Relaxed structures: amorphous Si71Sr16Y13 oxide

A learned potential made each cell by melting and quenching, and DFT then relaxed it at 0 K.

A cell of the glass, with its volume free (O64Si26Sr6Y4), relaxed in r2SCAN+rVV10:
100
Lattice="11.4293 0 0 0 11.4293 0 0 0 11.4293" pbc="T T T"
O 0.906 4.194 0.019
Si 9.562 0.649 0.091
O 8.123 1.326 0.39
O 9.819 4.705 0.449
Sr 5.879 0.31 0.821
Sr 2.701 5.242 1.126
O 5.48 9.172 1.168
O 10.197 11.033 1.165
Si 6.331 5.131 1.382
O 6.528 6.758 1.607
O 0.258 8.076 1.596
Y 11.157 3.39 1.878
O 7.603 4.422 1.976
O 5.641 2.193 2.256
O 1.828 3.255 2.324
O 4.978 4.73 2.269
Sr 9.143 6.265 2.304
Si 6.085 8.2 2.29
O 0.344 5.705 2.495
Si 10.602 11.323 2.722
O 2.864 0.919 2.78
Si 0.857 7.179 2.824
O 7.222 11.315 2.769
O 10.437 1.49 2.877
O 3.037 9.704 2.875
Sr 8.048 2.218 3.03
O 2.518 7.168 2.969
O 7.513 8.68 2.974
O 0.682 10.861 3.116
Si 5.165 3.355 3.2
Si 2.253 11.009 3.439
Si 2.489 2.366 3.45
O 4.963 7.965 3.477
Si 7.945 10.178 3.589
O 9.576 10.377 3.58
O 9.725 4.076 3.65
Si 3.403 8.351 3.713
O 3.802 3.123 4.032
O 0.401 7.97 4.154
O 6.251 3.588 4.425
O 1.552 2.088 4.743
O 9.971 6.377 4.75
Si 10.324 4.795 4.946
O 2.66 11.111 5.017
O 0.468 4.403 5.109
O 7.507 10.201 5.166
O 3 8.603 5.295
Si 11.013 7.462 5.458
O 8.148 2.689 5.893
Si 0.874 3.023 5.869
Si 6.743 3.535 5.952
O 10.008 8.65 5.969
Si 2.399 9.931 6.091
O 0.785 10.017 6.301
O 10.917 2.257 6.351
O 9.722 4.499 6.475
O 6.849 5.032 6.53
Si 8.004 10.722 6.599
O 9.606 11.101 6.558
O 0.328 6.864 6.695
Si 10.68 9.892 6.764
Si 9.487 2.903 6.865
O 5.734 2.728 6.988
O 7.185 0.588 7.067
O 1.79 3.262 7.167
O 3.115 10.204 7.519
O 7.7 9.665 7.757
O 7.491 7.139 7.909
Si 6.252 1.453 8.014
O 4.771 0.757 8.118
Si 6.943 5.611 8.059
Y 3.611 2.844 8.174
Sr 10.08 6.425 8.29
O 10.73 9.595 8.347
O 9.301 2.414 8.356
O 5.461 5.47 8.714
Si 3.497 11.275 8.722
O 2.442 1.076 8.847
Si 7.414 8.501 8.825
O 8.03 4.887 8.951
Sr 0.269 2.214 9.17
O 6.686 2.05 9.405
O 10.694 4.442 9.429
O 8.815 8.513 9.746
O 6.097 8.577 9.664
Si 10.014 9.644 9.793
O 3.897 3.868 10.018
O 3.91 10.571 10.084
O 9.492 11.131 10.149
Si 4.941 5.082 10.223
Y 8.456 3.232 10.284
O 11.304 6.645 10.758
Y 4.274 8.542 10.841
O 11.185 9.206 10.786
Si 11.084 5.006 10.874
O 4.302 6.322 10.998
O 10.492 1.958 11.25
O 6.211 4.657 11.227
O 2.16 7.983 11.22
Si 0.595 7.99 11.422

A cell of the glass, with its volume free (O64Si25Sr5Y6), relaxed in r2SCAN+rVV10:
100
Lattice="11.1872 0 0 0 11.1872 0 0 0 11.1872" pbc="T T T"
O 5.552 0.501 0.032
O 5.721 7.682 0.207
O 3.621 9.737 0.317
O 7.047 2.721 0.608
Si 8.809 10.392 0.578
Si 9.421 6.119 0.669
O 9.008 4.512 0.779
O 8.055 6.956 0.765
Si 6.582 1.196 1.059
O 7.986 0.425 1.221
O 1.473 3.227 1.314
Sr 1.396 5.795 1.418
Sr 1.17 10.446 1.403
O 9.742 9.399 1.469
Si 7.922 3.655 1.676
O 10.708 0.947 1.935
O 10.294 6.79 1.904
Y 4.806 8.744 1.972
O 6.893 4.667 2.335
O 3.315 7.14 2.308
O 5.81 1.414 2.47
Si 10.059 8.295 2.641
O 6.661 9.698 2.629
O 8.77 2.761 2.707
Si 1.545 2.589 2.775
O 2.093 1.071 2.973
O 3.377 10.069 2.961
Si 10.069 1.83 3.068
O 0.273 8.741 3.274
O 0.119 2.888 3.55
O 8.78 8.263 3.611
O 2.618 3.406 3.716
Si 3.025 6.659 3.81
O 6.224 7.495 3.838
Si 7.23 8.772 3.795
Si 2.972 0.046 3.943
O 1.638 5.892 3.909
Si 5.573 1.705 4.015
O 4.229 5.555 4.181
O 5.201 3.275 4.289
O 9.668 1.106 4.449
Y 6.874 5.494 4.374
O 4.278 0.883 4.566
Si 3.809 4.042 4.561
O 6.884 1.497 4.912
O 3.098 7.884 4.921
O 8.955 5.655 4.963
O 2.153 10.778 5.239
O 7.227 9.508 5.258
Sr 0.51 4.43 5.497
Y 0.78 8.909 5.45
Si 9.99 0.645 5.955
O 11.045 6.996 5.957
O 10.53 10.348 6.008
O 3.284 3.99 6.121
Si 9.629 6.289 6.287
O 6.528 4.868 6.399
Si 7.072 1.233 6.502
Si 3.68 7.928 6.462
O 10.991 1.843 6.621
O 5.004 8.847 6.573
Si 6.408 9.645 6.62
O 6.004 0.032 6.825
O 8.591 0.841 6.808
O 4.021 6.388 6.795
Sr 3.496 0.371 7.117
O 8.635 7.299 7.085
O 10.015 5.02 7.279
O 2.518 8.629 7.335
O 6.548 2.429 7.427
Si 3.689 4.944 7.414
Si 6.439 4.033 7.733
O 7.306 9.353 7.906
Si 0.381 1.663 8.159
O 1.981 1.859 8.272
O 4.863 4.224 8.285
Si 8.427 8.275 8.334
O 2.371 5.003 8.392
O 11.136 0.141 8.491
O 9.794 8.997 8.822
O 7.362 4.375 9.017
Y 9.549 4.427 9.236
O 4.005 10.645 9.213
O 11.027 2.754 9.271
O 4.082 6.748 9.44
O 7.68 7.397 9.497
Si 10.715 10.153 9.521
Y 2.817 8.693 9.622
Si 2.813 5.836 9.799
O 0.872 9.591 10.195
Y 2.001 2.786 10.389
O 1.731 6.83 10.418
O 10.252 6.04 10.504
O 9.811 10.941 10.624
O 3.182 4.623 10.83
Sr 5.685 5.235 10.804
Si 4.065 11.133 10.752
Si 7.224 7.957 10.967
O 7.687 9.484 11.028
O 2.964 1.076 11.11

A cell of the glass, with its volume free (O64Si26Sr6Y4), relaxed in r2SCAN+rVV10:
100
Lattice="11.4157 0 0 0 11.4157 0 0 0 11.4157" pbc="T T T"
Si 3.542 4.839 0.125
Si 6.306 9.077 0.427
O 5.11 5.228 0.625
O 10.397 9.046 0.567
Si 8.916 1.841 0.732
O 2.53 5.934 0.8
Si 1.884 7.437 0.816
O 2.811 8.735 0.905
O 5.077 9.969 0.927
O 7.399 1.973 1.147
O 3.018 3.481 1.227
O 7.028 8.449 1.774
O 11.279 11.164 1.886
Si 3.812 9.599 1.952
Si 10.342 9.86 1.952
O 0.952 7.257 2.102
O 9.654 1.718 2.24
O 8.797 10.314 2.331
Sr 0.79 4.575 2.377
O 0.863 2.136 2.634
O 3.259 10.914 2.615
Si 11.106 1.097 2.798
Sr 5.619 6.464 2.769
O 4.269 8.454 3.029
Si 7.617 9.374 2.991
Y 7.254 1.066 3.073
O 10.752 8.929 3.19
Sr 3.124 1.681 3.369
Si 0.178 7.588 3.496
O 6.593 10.432 3.616
O 5.662 2.455 3.664
O 10.824 6.184 3.758
O 3.588 5.85 3.862
O 8.124 8.262 4.022
O 10.892 0.618 4.353
O 1.519 4.326 4.617
O 6.224 4.977 4.665
O 1.271 7.778 4.671
Si 5.612 3.465 4.909
Si 2.952 4.915 5.023
Y 3.438 7.862 4.988
O 8.042 0.992 5.077
O 4.049 3.697 5.316
O 1.859 0.192 5.353
Si 8.657 7.876 5.519
O 5.564 7.315 5.602
O 8.087 6.368 5.744
Si 0.253 0.352 5.751
Y 0.187 6.008 5.844
O 10.226 7.853 5.781
Si 6.506 6.063 5.908
O 6.611 2.978 6.085
O 3.788 9.797 6.095
Sr 6.313 10.38 6.092
O 4.214 1.034 6.217
Si 7.844 1.942 6.327
O 2.646 5.948 6.284
Si 3.1 11.202 6.331
O 8.09 8.922 6.617
O 0.14 1.646 6.739
O 11.26 10.553 6.688
O 9.158 2.712 6.876
O 11.309 4.276 7.171
Si 10.7 2.84 7.396
O 6.352 5.371 7.38
O 7.189 1.017 7.514
Si 3.658 1.701 7.717
O 2.703 2.925 7.742
Y 10.085 9.136 7.729
O 2.779 0.228 7.908
O 11.149 6.787 7.99
Sr 2.132 5.078 8.497
O 8.805 5.39 8.51
Si 7.264 4.887 8.635
O 4.944 1.764 8.7
Si 6.546 1.77 8.827
O 7.132 3.289 8.902
O 8.937 10.579 8.97
O 10.786 2.51 9.059
Si 10.16 6.114 9.059
Sr 0.769 0.273 9.36
O 0.007 9.453 9.525
O 6.704 5.642 9.943
O 7.02 0.83 10.024
O 10.923 4.996 9.985
O 9.805 7.4 10.037
O 3.966 5.983 10.095
Si 8.188 11.115 10.25
Si 10.795 3.443 10.412
O 3.001 3.789 10.364
Si 11 8.392 10.629
Si 5.434 6.22 10.703
O 0.898 7.475 10.947
O 2.305 1.171 10.967
O 7.396 9.9 11.018
O 5.766 7.732 11.116
O 9.248 0.493 11.263
O 9.516 3.136 11.341
Si 2.261 2.67 11.362
O 0.671 3.2 11.357

A cell of the glass, with its volume free (O62Si25Sr6Y4), relaxed in r2SCAN+rVV10:
97
Lattice="10.8559 0 0 0 10.8559 0 0 0 10.8559" pbc="T T T"
Si 1.385 3.429 0.04
O 5.089 1.359 0.374
O 8.934 2.12 0.417
O 2.824 2.824 0.429
O 6.948 5.912 0.41
Si 3.379 9.106 0.357
O 2.159 10.168 0.436
O 7.356 8.562 0.476
Si 4.392 2.784 0.825
O 2.718 7.68 0.776
O 4.77 9.215 1.24
O 10.665 0.55 1.3
O 0.469 3.113 1.374
Si 10.064 2.09 1.529
Si 6.39 9.239 1.633
Si 1.001 10.351 1.569
O 0.199 8.958 1.894
O 7.156 3.323 2.05
O 3.501 5.581 1.977
O 6.936 10.668 1.992
Si 2.649 6.876 2.206
O 4.465 2.919 2.414
O 1.061 6.535 2.473
O 1.928 0.019 2.761
Sr 5.692 5.178 2.793
O 6.684 8.196 2.894
O 9.476 2.418 3.024
Si 0.11 7.76 2.994
O 9.475 7.148 3.137
Si 8.057 3.18 3.367
O 3.078 7.887 3.434
Sr 2.449 3.763 3.527
Sr 5.485 1.138 3.59
O 8.258 4.812 3.714
Si 1.976 0.456 4.303
Si 8.893 6.152 4.296
Si 7.33 8.574 4.333
O 0.701 8.287 4.405
O 3.092 1.541 4.621
O 7.269 2.473 4.564
O 0.49 0.898 4.738
O 4.21 4.804 4.734
O 8.654 9.483 4.673
Si 2.289 8.423 4.784
O 7.652 7.061 4.965
O 0.619 3.411 5.084
O 6.091 9.316 5.077
O 2.584 9.99 5.074
O 9.989 5.865 5.401
Si 10.589 2.068 5.697
O 9.259 0.97 6.007
O 9.505 3.375 6.121
Si 10.841 4.627 6.103
O 2.743 7.654 6.09
Si 9.083 10.21 6.113
O 1.498 5.381 6.168
O 5.615 0.767 6.31
Si 4.437 4.366 6.263
O 6.036 4.226 6.512
Si 6.14 10.135 6.499
Y 7.378 2.561 6.862
O 3.588 3.169 6.879
O 10.273 9.47 6.89
Y 3.128 1.097 7.018
Si 2.491 6.339 7.012
O 7.696 10.063 7.021
O 0.657 1.893 7.13
O 4.027 5.718 7.239
Sr 6.847 6.349 7.326
O 5.283 9.138 7.468
O 10.493 4.945 7.783
O 1.791 10.339 7.809
Si 0.38 9.779 8.247
O 7.8 4.396 8.313
O 1.962 6.658 8.476
Si 10.837 1.755 8.602
O 9.42 2.544 8.557
Si 9.348 4.184 8.683
O 4.197 0.945 8.805
O 10.406 0.238 8.95
Si 5.291 9.026 9.078
O 6.779 1.887 9.203
O 8.545 7.143 9.361
O 5.968 7.56 9.417
O 0.148 8.652 9.352
Y 0.063 6.514 9.574
Si 5.497 1.023 9.675
O 0.924 2.456 9.676
O 3.803 8.922 9.669
O 6.112 10.284 9.707
Sr 3.732 5.757 10.044
O 9.565 4.673 10.187
Si 7.342 7.191 10.404
Sr 8.518 10.723 10.55
O 1.473 4.982 10.558
Y 7.398 3.697 10.743
O 5.156 3.933 10.839

A cell of the glass, with its volume free (O64Si25Sr5Y6), relaxed in r2SCAN+rVV10:
100
Lattice="11.2094 0 0 0 11.2094 0 0 0 11.2094" pbc="T T T"
Si 5.771 9.053 0.348
O 8.824 3.641 0.441
O 0.494 6.167 0.481
O 2.955 1.054 0.559
Sr 10.874 1.93 0.667
Sr 4.998 5.783 0.798
O 4.535 10.039 0.789
Sr 8.991 6.674 0.936
O 3.609 3.771 1.077
O 8.987 10.87 1.586
O 7.422 1.934 1.65
O 6.942 4.843 1.715
O 10.58 8.483 1.692
Si 7.828 3.54 1.76
O 6.27 8.425 1.799
O 0.309 11.007 1.958
Y 1.256 7.135 2.167
Si 10.299 9.994 2.18
Si 7.841 0.55 2.367
O 0.041 3.216 2.522
O 6.45 10.954 2.546
Si 3.306 3.62 2.633
O 3.504 7.176 2.626
Y 2.25 0.122 2.874
O 2.15 4.779 2.957
Si 6.075 9.477 3.041
O 8.592 3.557 3.213
O 2.861 2.238 3.346
O 4.689 4.118 3.362
O 1.982 9.033 3.428
O 11.18 5.759 3.548
Si 0.725 4.169 3.551
O 4.576 9.48 3.629
O 8.494 0.784 3.832
O 9.023 7.149 3.838
Si 3.406 8.318 3.76
O 9.792 9.69 3.771
O 7.14 9.013 4.152
Si 8.682 8.661 4.381
O 1.227 0.415 4.64
Si 10.077 6.17 4.661
Si 8.274 3.832 4.763
Si 5.163 4.228 4.885
O 6.754 4.287 4.987
O 0.899 3.752 5.077
O 6.398 1.02 5.255
O 9.299 4.94 5.281
Si 8.028 1.045 5.354
O 3.475 7.905 5.357
O 4.597 5.566 5.513
Y 1.986 2.029 5.697
O 8.517 2.56 5.744
O 4.566 2.953 5.745
O 3.809 0.453 5.826
O 10.691 6.989 5.919
Sr 11.069 10.29 5.915
O 8.887 8.729 5.962
Si 5.053 1.414 6.065
Si 4.013 6.745 6.409
O 8.747 0.177 6.477
Si 9.531 7.58 6.95
O 0.246 1.224 7.108
O 2.764 6.16 7.255
O 5.082 7.421 7.394
O 8.428 6.64 7.523
Sr 4.409 9.809 7.507
O 5.461 1.268 7.615
O 10.343 8.542 7.98
Y 9.378 1.422 8.229
O 1.514 10.463 8.289
Si 1.08 0.912 8.487
O 2.385 1.836 8.523
O 6.686 9.46 8.467
Si 2.405 6.373 8.83
Y 6.807 7.151 8.862
O 8.651 3.208 9.021
O 0.866 5.926 9.045
O 2.365 8.05 8.963
Si 5.576 1.375 9.221
O 7.131 0.8 9.397
O 9.069 10.428 9.354
Si 9.846 8.952 9.494
Si 1.547 9.342 9.51
Si 7.415 10.388 9.535
O 11.144 1.027 9.609
O 4.576 0.115 9.726
O 3.343 5.516 9.822
O 5.157 2.729 9.875
Si 8.541 4.346 10.123
O 9.876 5.302 10.135
O 7.301 5.379 10.149
O 8.748 8 10.128
O 0.094 9.115 10.186
Y 3.031 3.218 10.288
Si 0.275 5.212 10.394
O 0.861 3.728 10.582
O 5.47 7.824 10.603
O 2.455 9.972 10.657
O 6.966 10.019 11.043
Si 3.627 11.018 11.048

A cell of the glass, with its volume free (O64Si26Sr6Y4), relaxed in r2SCAN+rVV10:
100
Lattice="11.1832 0 0 0 11.1832 0 0 0 11.1832" pbc="T T T"
O 10.947 0.51 0.121
Si 10.432 8.055 0.101
O 7.05 5.847 0.189
O 7.476 0.201 0.331
O 8.816 7.804 0.326
O 4.96 1.057 0.438
O 7.317 3.183 0.505
O 2.337 0.39 0.596
O 0.615 4.099 0.649
O 3.96 5.508 0.705
O 2.861 2.881 0.826
Sr 4.219 8.029 0.87
Si 7.708 4.599 1.03
O 9.371 4.823 1.022
Si 3.507 1.396 1.094
Si 6.163 0.101 1.285
O 11.034 8.77 1.452
O 5.573 9.874 1.677
O 1.981 7.293 2.405
Sr 10.639 0.128 2.54
O 6.306 1.094 2.633
O 7.336 4.917 2.576
O 3.706 1.424 2.697
Si 0.663 8.094 2.723
Sr 10.662 3.747 3.049
Sr 3.037 5.172 3.007
O 5.166 3.572 3.145
Si 5.121 1.941 3.321
O 9.061 1.894 3.356
O 10.623 7.353 3.522
O 0.988 9.499 3.562
O 0.786 1.795 3.745
Si 6.138 4.806 3.651
O 5.265 6.115 3.895
O 9.251 5.349 4.449
O 0.968 4.977 4.477
Si 9.735 6.918 4.801
O 2.397 0.053 4.938
Si 8.828 1.576 4.882
O 5.048 1.73 4.901
Si 1.697 1.563 5.043
O 6.897 4.304 5.045
Si 1.674 9.81 5.01
O 9.867 0.393 5.307
O 8.557 7.838 5.322
O 2.61 8.565 5.444
O 7.448 1.099 5.536
O 2.669 2.718 5.537
Si 8.412 4.47 5.518
Sr 6.102 8.055 5.482
O 9.135 3.002 5.753
Si 5.91 0.9 5.932
Si 0.703 5.399 5.992
O 5.516 10.5 6.024
O 10.762 6.638 6.063
O 0.431 9.885 6.079
O 0.773 1.337 6.489
Si 10.884 0.102 6.563
O 1.941 6.223 6.649
Si 2.612 7.662 6.809
O 0.442 4.182 7.046
O 8.654 5.172 6.971
O 4.159 7.234 6.996
O 4.079 4.535 7.269
O 6.293 6.069 7.425
O 5.525 1.158 7.502
Y 2.442 3.277 7.571
Si 4.698 5.893 7.787
Sr 10.068 8.415 7.797
Si 5.175 10.619 7.756
O 5.819 8.998 7.858
O 3.564 10.496 7.917
O 10.187 11.028 7.939
O 1.913 8.49 8.015
Y 9.593 3.178 8.208
Si 7.565 5.436 8.197
O 7.474 3.979 8.801
O 8.157 9.387 9.012
Si 2.621 9.664 8.985
O 8.582 1.667 9.205
O 8.203 6.607 9.159
Si 6.591 9.313 9.255
O 5.876 10.796 9.347
O 4.507 6.099 9.382
O 1.491 10.8 9.361
O 10.349 4.467 9.682
O 2.47 4.474 9.887
O 1.368 2.144 9.972
Y 6.526 2.145 9.987
O 4.839 3.53 10.049
O 10.629 9.002 10.045
Y 9.208 11.014 10.037
O 3.332 9.043 10.22
Si 4.09 4.888 10.425
O 6.382 8.172 10.421
Si 1.202 0.575 10.608
Si 7.636 7.141 10.631
Si 1.8 3.428 10.918
Si 10.588 5.028 11.13
O 11.091 6.564 11.175
